Relaxed crystal structures

LiSi2N3 (Cmc21), relaxed in PBE0:
{"group": "Cmc2_1", "cell": {"a": 9.196, "b": 5.28, "c": 4.769}, "sites": [["Li", "4a", 0, 0.6584, 0.275], ["Si", "8b", 0.1658, 0.1634, 0.2863], ["N", "8b", 0.198, 0.1395, 0.648], ["N", "4a", 0, 0.2745, 0.207]]}

LiMg2Si4N7 (P21), relaxed in HSE06:
{"group": "P2_1", "cell": {"a": 7.91, "b": 4.954, "c": 8.25, "beta": 118.53}, "sites": [["Li", "2a", 0.1796, 0, 0.2279], ["Mg", "2a", 0.9078, 1.0075, 0.3776], ["Mg", "2a", 0.4748, 1.0111, 0.0996], ["Si", "2a", 0.621, 0.0078, 0.5321], ["Si", "2a", 0.3429, 0.0195, 0.6693], ["Si", "2a", 0.0603, 0.0203, 0.8194], ["Si", "2a", 0.7672, 0.0224, 0.9479], ["N", "2a", 0.1877, 0.4423, 0.2445], ["N", "2a", 0.8809, 0.4269, 0.3566], ["N", "2a", 0.5964, 0.3656, 0.4923], ["N", "2a", 0.3416, 0.3657, 0.6354], ["N", "2a", 0.0874, 0.3627, 0.8485], ["N", "2a", 0.7906, 0.3631, 0.9805], ["N", "2a", 0.4708, 0.4337, 0.1187]]}

LiMg2Si4N7 (P21), relaxed in HSE06:
{"group": "P2_1", "cell": {"a": 11.362, "b": 4.873, "c": 5.268, "beta": 103.4}, "sites": [["Li", "2a", 0.8588, 0.99, 0.5983], ["Mg", "2a", 0.2777, 0.9899, 0.3075], ["Mg", "2a", 0.4313, 0.9881, 0.8803], ["Si", "2a", -0.0042, -0.0006, 0.1674], ["Si", "2a", 0.1359, -0.0022, 0.7417], ["Si", "2a", 0.5752, 0.0035, 0.4706], ["Si", "2a", 0.7192, 0.0068, 0.0345], ["N", "2a", 0.9815, 0.3603, 0.1265], ["N", "2a", 0.141, 0.3581, 0.7911], ["N", "2a", 0.299, 0.4162, 0.288], ["N", "2a", 0.4045, 0.4128, 0.8407], ["N", "2a", 0.5561, 0.3556, 0.4817], ["N", "2a", 0.7341, 0.3599, 0.0733], ["N", "2a", 0.8856, 0.4196, 0.5813]]}
